Relaxed structures: amorphous Sb31As12Te57

A learned potential made each cell by melting and quenching, and DFT then relaxed it at 0 K.

A cell of the glass, with its volume free (As12Sb30Te56), relaxed in r2SCAN+rVV10:
98
Lattice="14.9952 0 0 0 14.9952 0 0 0 14.9952" pbc="T T T"
Sb 3.034 7.033 0.244
Sb 10.513 10.967 0.311
Te 5.599 4.097 0.429
Te 8.916 6.072 0.797
Te 14.566 13.145 0.851
Te 1.279 9.034 1.22
Sb 11.151 3.748 1.412
Te 5.605 14.948 1.501
Te 10.236 13.975 1.564
Sb 3.89 2.301 1.745
As 13.266 1.897 1.971
Te 8.581 9.887 2.095
Te 1.634 4.675 2.153
Te 4.881 11.229 2.288
Sb 14.442 6.918 2.532
Sb 7.295 4.596 2.656
Te 12.71 9.402 2.676
Sb 12.851 14.32 2.713
Te 9.124 2.435 2.957
Sb 3.198 13.339 3.012
Te 4.98 7.164 3.358
Te 12.178 5.19 3.591
Sb 10.336 8.207 3.58
As 0.98 0.833 3.983
Sb 3.057 9.542 3.969
Sb 6.698 0.151 4.109
As 14.42 2.829 4.066
As 3.075 5.41 4.229
Te 8.08 12.674 4.234
Te 4.673 3.161 4.401
Te 1.148 11.772 4.504
Te 1.092 7.606 5.391
Te 12.492 1.658 5.504
Te 4.402 14.107 5.489
Sb 14.33 14.403 5.586
Te 8.621 5.784 5.834
Sb 13.961 9.401 5.849
Te 9.797 9.745 5.936
Sb 2.474 1.659 6.091
Sb 6.279 7.677 6.096
Te 4.513 10.127 6.44
Te 0.815 4.001 6.647
Te 12.815 6.852 6.583
Te 7.68 2.136 6.737
Te 7.94 12.904 7.017
Te 4.611 5.658 7.186
Sb 2.427 11.758 7.49
Sb 10.271 7.519 7.606
Te 12.13 12.531 7.625
Te 10.147 14.481 7.582
Te 0.857 14.851 8.084
Sb 7.679 4.546 8.248
Te 0.216 10.267 8.422
Sb 14.371 2.364 8.744
Te 10.439 3.899 8.731
Sb 6.849 0.678 9.05
Te 4.512 2.321 8.985
Te 6.782 8.084 9.237
Sb 0.323 6.53 9.321
As 4.305 7.267 9.344
As 2.242 4.543 9.486
Te 12.253 9.1 9.79
Sb 13.72 13.199 9.883
Te 9.721 10.309 10.069
Te 3.426 10.96 10.143
Te 7.146 12.145 10.276
Te 12.442 0.628 10.619
As 2.945 1.095 10.687
Te 13.6 4.797 10.69
As 4.711 13.134 10.747
Te 8.479 2.147 10.847
As 1.094 2.8 10.815
Sb 10.848 5.791 10.795
Te 4.082 5.436 11.263
Te 1.2 7.902 11.74
Te 7.784 6.104 11.824
Sb 8.835 13.683 12.114
Sb 8.219 9.1 12.191
Te 0.976 13.785 12.245
As 1.045 11.122 12.399
Te 12.183 12.117 12.403
Sb 13.189 8.119 12.468
Te 6.796 0.595 12.58
Te 11.057 3.975 12.968
Te 3.437 2.134 13.13
Te 4.708 13.141 13.379
Sb 13.205 14.645 13.411
As 1.266 5.874 13.455
Te 4.45 8.942 13.562
As 8.556 4.409 13.727
Te 10.492 8.409 13.78
Sb 13.937 10.503 14.039
Te 8.032 11.868 14.168
Te 10.518 0.644 14.359
Sb 2.904 11.104 14.464
Sb 1.936 0.152 14.683
Te 13.894 6.088 14.723
Te 14.869 2.195 14.869

A cell of the glass, with its volume free (As12Sb32Te58), relaxed in r2SCAN+rVV10:
102
Lattice="15.139 0 0 0 15.139 0 0 0 15.139" pbc="T T T"
Te 9.625 7.302 0.086
Sb 3.283 12.655 0.639
Te 14.985 2.061 0.727
Te 6.07 4.711 0.775
As 8.033 10.933 0.819
As 9.45 2.684 0.997
Te 5.803 9.563 0.954
Sb 1.733 4.281 1.233
Te 11.722 10.43 1.189
Sb 13.069 4.097 1.311
Te 15.071 8.667 1.432
Te 13.119 14.223 1.383
Te 3.538 6.743 2.031
As 9.441 9.221 1.984
Sb 8.661 5.123 2.089
Te 5.814 13.975 2.248
Te 9.385 14.089 2.621
Te 3.6 2.283 2.925
As 7.626 12.154 2.965
Te 1.791 14.46 3.037
Te 11.645 2.017 3.08
As 11.609 12.743 3.09
Te 13.091 9.283 3.405
Te 15.122 12.232 3.454
Sb 1.367 7.545 3.561
Te 15.092 5.093 3.733
Te 7.028 8.02 3.682
Te 11.082 6.113 3.813
Te 3.549 10.752 3.794
Te 7.816 3.325 4.34
Sb 4.028 13.453 4.492
Te 10.283 10.536 4.926
Sb 10.576 3.631 5.1
Te 5.118 5.852 5.097
Te 14.924 2.074 5.25
Te 11.75 14.495 5.329
Sb 2.672 1.962 5.522
Sb 1.159 10.721 5.524
Sb 5.969 9.994 5.579
Sb 9.169 7.588 5.842
Te 13.24 6.042 6.14
Sb 14.439 14.579 6.203
Te 7.486 13.533 6.325
Te 2.897 4.632 6.543
Sb 7.536 5.165 6.673
Sb 4.119 8.098 6.727
Sb 8.497 0.944 7.071
Sb 11.063 12.217 7.061
Te 13.536 10.764 7.236
Sb 2.062 12.931 7.199
Te 6.008 2.12 7.574
Te 0.195 7.479 7.747
Te 7.959 9.492 7.859
Te 12.282 2.362 8.014
Te 11.099 6.691 8.014
Te 4.187 11.263 8.173
Sb 0.019 3.664 8.576
Sb 6.205 7.406 8.654
Sb 6.408 13.034 8.917
Sb 13.335 14.951 8.899
Sb 4.542 0.152 9.013
Te 0.11 12.112 9.216
Te 9.253 14.623 9.402
Te 0.627 1.076 9.606
Te 1.995 8.387 9.819
Sb 12.564 8.55 9.8
Te 10.654 3.447 10.013
Te 2.706 3.765 10.058
Te 10.788 10.835 10.206
Te 14.169 5.317 10.665
As 5.201 8.781 10.773
As 8.825 7.07 10.853
Te 5.908 4.766 10.965
Te 2.566 13.177 10.97
Te 5.64 1.305 11.333
Sb 9.772 1.28 11.561
Sb 2.014 6.33 11.824
Te 11.182 7.178 11.923
Te 7.612 9.207 11.953
Sb 12.696 11.863 12.027
Te 12.325 0.148 12.198
As 4.668 6.777 12.157
As 1.948 2.581 12.327
As 8.126 5.226 12.344
Sb 1.233 10.268 12.315
Te 8.709 12.703 12.457
Sb 5.217 14.044 12.737
Sb 14.487 3.392 12.824
Te 13.71 9.255 12.781
Sb 1.296 14.564 13.069
Te 4.932 11.142 13.93
Te 3.382 4.114 13.966
Te 2.379 8.348 14.029
As 10.756 12.063 13.956
Sb 6.911 6.99 14.089
Te 11.099 3.608 14.312
Te 7.56 14.559 14.348
Te 14.779 5.677 14.494
Te 7.1 2.398 14.593
Te 0.617 12.152 14.573
As 3.524 15.03 14.55
Sb 11.034 14.656 14.695

A cell of the glass, with its volume free (As12Sb30Te56), relaxed in r2SCAN+rVV10:
98
Lattice="14.999 0 0 0 14.999 0 0 0 14.999" pbc="T T T"
Te 5.098 11.972 0.014
Te 13.079 10.693 0.539
Te 2.797 5.015 0.766
Te 14.366 3.725 0.897
Te 12.119 7.159 1.133
Te 12.761 14.947 1.249
As 7.633 0.623 1.452
Te 9.639 3.737 1.718
Sb 3.371 9.052 1.664
Sb 7.06 11.729 2.067
As 14.03 8.822 2.244
Te 7.623 7.198 2.45
Te 2.077 1.893 2.683
Te 5.581 3.301 2.818
Te 1.211 10.95 2.825
Te 1.95 14.019 2.855
Sb 12.373 4.845 3.028
Sb 13.029 12.761 3.107
Sb 10.274 1.182 3.175
As 5.19 10.269 3.324
Te 6.393 14.202 3.266
Sb 10.295 8.512 3.576
Te 3.515 7.184 3.747
Sb 7.963 4.552 3.839
Te 14.961 5.848 3.947
Te 10.453 13.25 4.089
Te 12.897 9.683 4.477
Te 12.523 2.175 4.729
Sb 6.255 8.2 4.727
Sb 14.893 14.304 4.843
As 4.163 11.781 4.995
Sb 1.789 3.157 5.172
Te 10.742 6.202 5.194
As 2.058 10.393 5.224
Te 8.653 10.009 5.303
Te 8.625 1.775 5.428
Sb 4.61 4.067 5.367
As 13.758 6.555 6.237
Te 0.609 12.162 6.595
Te 5.251 1.597 6.692
Sb 10.776 3.31 6.688
Te 2.614 0.754 6.765
As 5.599 10.887 6.822
Sb 11.298 12.339 6.787
Te 1.155 7.571 7.023
As 4.126 8.98 7.376
Te 12.952 14.489 7.637
Te 13.697 4.389 7.711
Te 7.841 6.949 7.702
Te 8.743 13.108 7.719
Te 7.646 4.226 8.259
Sb 13.57 9.232 8.268
Te 5.067 12.895 8.435
Te 3.284 4.429 8.504
Te 11.386 1.531 8.916
Sb 1.679 2.211 9.143
Sb 5.308 7.349 9.167
Sb 2.405 10.057 9.156
Sb 0.966 6.052 9.416
Sb 8.856 10.209 9.425
Te 11.756 11.109 9.578
Te 1.366 13.628 10.095
Te 7.254 0.703 10.233
Sb 9.684 14.224 10.243
Te 9.713 3.941 10.33
Te 13.33 7.445 10.349
As 4.275 11.494 10.476
Te 3.84 1.413 10.737
Te 6.086 9.564 10.798
Te 2.621 7.918 10.989
Te 9.908 8.109 11.248
Sb 14.877 11.447 11.392
Te 8.491 11.914 11.694
Te 5.157 4.998 12.117
Te 0.752 4.271 12.203
Sb 14.048 1.933 12.261
Sb 7.887 2.635 12.289
Te 12.034 4.255 12.33
Sb 2.91 14.076 12.358
Sb 11.023 10.328 12.714
Te 13.082 13.269 12.683
Te 13.579 8.889 13.008
Te 9.997 0.807 13.175
As 7.942 8.175 13.242
Sb 6.317 13.833 13.23
Sb 3.202 3.277 13.293
Te 1.809 11.31 13.428
Te 1.249 0.709 14.045
Te 8.671 5.828 14.154
As 12.486 2.548 14.357
As 13.921 5.931 14.493
Te 5.309 8.345 14.511
Te 5.756 1.352 14.614
Sb 8.793 13.8 14.761
Sb 5.832 5.583 14.853
Te 1.298 7.167 14.857
Te 9.243 9.694 14.942
Sb 14.828 13.258 14.952

A cell of the glass, with its volume free (As12Sb32Te58), relaxed in r2SCAN+rVV10:
102
Lattice="15.2496 0 0 0 15.2496 0 0 0 15.2496" pbc="T T T"
As 6.67 13.874 0.083
Sb 14.736 12.8 0.155
Sb 11.766 1.856 0.431
Te 2.406 13.712 0.399
Sb 0.415 6.426 0.717
As 4.065 7.585 1.04
Te 12.151 11.349 0.972
Sb 8.987 12.611 0.99
Sb 13.635 4.279 1.329
Te 8.163 4.154 1.365
Sb 11.758 7.856 1.375
Sb 7.84 9.347 1.361
Te 2.81 9.833 1.528
Te 3.571 3.888 1.553
Te 6.006 0.397 1.899
Te 13.453 14.964 1.928
Sb 9.283 1.661 2.127
Te 14.496 8.303 2.395
As 0.478 0.953 2.451
As 2.63 6.148 2.476
Te 5.343 11.964 2.485
Te 6.027 7.615 2.803
Te 11.738 5.539 2.983
Te 9.976 9.135 3.264
Te 0.434 12.057 3.539
Te 9.443 13.69 3.571
Te 14.547 2.977 3.668
Sb 12.819 12.159 3.653
Sb 6.644 13.92 4.058
Te 5.953 2.702 4.525
Te 10.462 2.655 4.522
Sb 4.444 10.213 4.578
Sb 0.628 14.656 4.729
Te 8.561 6.197 4.865
Te 3.473 14.607 5.062
Sb 1.181 8.037 5.151
Te 12.737 9.753 5.301
Te 2.427 3.965 5.445
Sb 4.596 5.849 5.546
Te 7.091 9.925 5.508
Te 12.723 14.877 6.002
As 14.734 6.131 6.16
Sb 8.035 3.794 6.268
Sb 10.087 0.526 6.361
Te 3.664 12.281 6.579
As 15.028 9.818 6.683
Sb 4.661 2.157 6.986
Te 3.389 8.015 6.989
Te 14.627 2.428 7.099
Te 9.895 11.305 7.057
Sb 7.001 12.103 7.24
Te 12.017 4.495 7.308
Te 9.729 6.278 7.447
As 0.916 4.595 7.502
Te 6.981 0.701 8.028
Te 5.722 4.732 7.965
Sb 12.852 12.805 8.033
Te 14.048 7.797 8.124
Te 10.771 2.346 8.495
Te 0.333 13.868 8.645
As 7.402 8.436 8.905
Sb 9.957 9.389 9.125
Te 6.004 10.595 9.454
Te 1.925 10.122 9.571
Sb 3.651 15.079 9.583
Sb 14.673 1.092 9.689
Te 11.651 14.564 9.9
Te 2.542 6.002 10.071
Te 2.058 1.998 10.414
Te 13.203 10.627 10.411
Sb 5.947 1.383 10.627
Te 9.158 11.728 10.571
Te 8.246 3.723 10.764
Te 9.791 6.039 10.94
Sb 0.662 7.97 10.894
As 4.264 7.825 10.965
As 5.963 6.029 11.283
As 7.752 7.753 11.309
Sb 0.398 11.992 11.25
Te 3.473 13.269 11.739
Te 7.564 14.598 11.71
Te 11.91 2.915 11.981
Sb 11.774 12.528 11.953
Sb 14.32 4.267 12.351
Te 14.131 14.252 12.993
Te 2.744 7.958 13.106
Sb 2.068 0.015 13.304
Te 10.401 9.218 13.321
Sb 8.357 11.235 13.291
Te 6.006 9.869 13.499
Sb 7.591 3.35 13.661
Te 13.288 6.485 13.7
Te 0.058 10.319 13.722
Te 4.473 1.606 13.752
Te 5.851 5.666 13.85
Sb 2.93 3.988 14.03
As 8.036 0.282 14.126
Sb 2.883 10.849 14.133
Te 10.347 4.048 14.193
Te 0.329 2.624 14.386
Te 10.466 14.471 14.539
Te 9.074 7.354 14.898

A cell of the glass, with its volume free (As12Sb32Te58), relaxed in r2SCAN+rVV10:
102
Lattice="15.2845 0 0 0 15.2845 0 0 0 15.2845" pbc="T T T"
As 7.315 12.009 0.16
Sb 13.181 13.678 0.273
Te 1.307 5.644 0.557
Te 4.166 7.804 0.689
Sb 10.694 9.356 0.725
Te 8.829 0.099 0.805
Sb 7.762 9.438 0.854
Sb 5.56 5.376 1.066
As 9.424 12.814 1.1
Te 2.183 11.036 1.349
Te 0.439 14.803 1.314
Te 11.049 6.712 1.705
Sb 11.592 2.008 1.837
Sb 13.834 10.845 2.127
Te 5.832 12.403 2.308
As 14.115 2.522 2.729
Te 14.918 8.334 2.742
Sb 4.181 0.19 2.804
Te 2.65 2.618 3.101
Te 7.33 6.502 3.071
Te 11.877 14.768 3.097
As 11.464 10.124 3.183
Sb 1.87 12.77 3.621
As 12.414 7.835 3.651
As 7.857 12.742 3.994
Te 6.62 0.985 4.071
Te 14.072 4.705 4.138
Te 10.139 3.196 4.345
Sb 4.79 3.993 4.339
Te 3.135 6.253 4.284
Sb 5.328 8.144 4.251
Te 8.018 10.157 4.37
Sb 14.269 0.508 4.518
Te 14.514 12.111 4.51
Te 2.944 10.736 5.329
Sb 10.152 0.641 5.592
Sb 6.088 13.943 5.79
Te 2.999 15.053 5.836
Sb 12.135 4.255 6.224
Te 1.277 1.942 6.313
Te 10.114 6.669 6.283
Sb 7.568 5.126 6.518
Te 0.013 6.736 6.653
Te 12.251 9.643 6.71
Te 12.693 1.26 6.815
Te 6.137 7.589 6.951
Te 9.682 12.627 6.979
Te 4.773 3.336 7.148
Sb 8.507 9.854 7.188
Sb 15.034 9.407 7.542
Sb 12.383 12.291 7.59
Sb 3.009 12.377 7.653
Te 8.6 1.726 7.786
Te 0.364 13.509 7.825
Te 6.246 11.423 7.859
As 6.883 15.12 8.115
Sb 3.4 5.547 8.256
Te 14.328 4.879 8.611
As 10.345 4.167 8.816
Sb 0.92 1.055 9.002
Sb 10.923 6.776 9.108
Te 2.657 9.787 9.052
As 7.872 4.591 9.164
Te 3.527 0.09 9.373
Sb 8.362 13.366 9.57
Te 1.5 3.979 9.884
Te 8.275 7.051 10.035
Te 14.011 9.029 10.169
Te 10.909 14.596 10.339
Te 9.679 10.215 10.361
Te 5.062 5.826 10.484
Sb 12.25 11.971 10.484
Te 15.105 13.092 10.573
Te 13.376 2.677 10.83
Te 5.536 10.884 10.892
As 10.864 3.244 11.075
Sb 1.071 10.149 11.354
Te 4.412 2.843 11.572
Sb 7.252 2.288 11.813
As 3.624 0.232 12
Te 7.028 14.795 12.014
As 7.93 11.021 12.147
Te 1.903 7.422 12.162
Sb 13.964 5.434 12.431
Te 11.149 5.547 12.398
Te 1.173 0.776 12.687
Sb 4.675 8.107 13.153
Sb 9.986 0.03 13.374
Te 7.885 8.634 13.417
Te 4.238 10.864 13.438
Te 14.606 12.13 13.615
Te 13.414 8.017 13.746
Te 3.26 4.376 13.867
Te 10.585 12.563 13.967
Te 12.697 0.911 14.343
Te 7.62 5.459 14.396
Te 7.47 2.667 14.619
Sb 0.723 8.219 14.672
Sb 1.774 13.151 14.701
Te 14.418 4.119 14.94
Sb 2.099 2.011 15.099
Te 4.429 0.371 15.232
